La4Co2Zn2Cd (P2/m)

This crystal was modelled from La4Co2Zn3 (P2/m; itself a constructed crystal) by replacing 33.3% of the Zn by Cd in an ordered pattern.

How was it computed?
r2SCAN: meta-GGA DFT (VASP), gave the structure
PBEsol: plane-wave DFT (VASP), relaxed for itself
MACE-MPA-0: machine-learned potential, relaxed for itself

Computing times, on virtual CPUs of a shared AMD EPYC server
Method | k-points | One run
r2SCAN (VASP) | 5×8×4 | not given
PBEsol (VASP) | 5×8×4 | not given
MS1 (VASP) | 5×8×4 | not given
MACE-MPA-0 | n/a | under 1 s on 1 CPU
PBEsol+DMFT (w2dynamics) | 10×6×4 | 14 min on 8 CPUs
One run is the wall time to compute the 9-atom cell from scratch, at fixed geometry with those k-points, plus any analysis of its bands, orbitals and charges, which differs between methods. DMFT's k-points and times are for primitive cells, which can have fewer atoms, and one run covers its bands and all the iterations of its loop.

The properties listed below are for a state with no moment on Co. The density of states is a broadened average over interpolated bands, and can be 20% or more from the value at the Fermi level itself. The k-mesh alone can make changes of about 3% in the density of states, so its trend here is hardly resolved.

Where are the atoms?
The crystal is monoclinic (P2/m). Its primitive cell in fractional coordinates:
a, b, c = 7.4, 3.862, 7.974 Å; α, β, γ = 90°, 108.19°, 90°
Co 0.3602 0.5 0.8874
Co 0.6398 0.5 0.1126
Cd 0 0.5 0
Zn 0.3121 0.5 0.5167
Zn 0.6879 0.5 0.4833
La 0.1005 0 0.7125
La 0.8995 0 0.2875
La 0.3959 0 0.2089
La 0.6041 0 0.7911

What does the calculation predict?
Method | Formation energy (eV/atom) | Volume per atom (Å³) | Bulk modulus (GPa) | Density of states within 0.4 eV of E_F (states/eV per atom)
r2SCAN | −0.187 | 24.06 | n/a | 0.82
PBEsol | −0.216 | 22.91 | n/a | 0.90
MACE-MPA-0 | −0.246 | 24.48 | 45 | n/a

It has no band gap in r2SCAN, and the states at the Fermi level are mainly Co d and La d. r2SCAN in the program GPAW has no result, as it didn't converge within the allowed steps. PBEsol in the program GPAW has no result, as it didn't converge within the allowed steps. Dynamical mean-field theory (PBEsol+DMFT in w2dynamics; U = 7.3 eV and J = 0.88 eV on Co d; no 4f states) describes the paramagnet at 600 K. Such results depend on U and J. The paramagnet is a Fermi liquid. It has a mass enhancement of 1.3 and no large unscreened d moment.

What is known of its stability?
At 0 K, MACE-MPA-0 finds no imaginary vibration in a supercell of 18 atoms.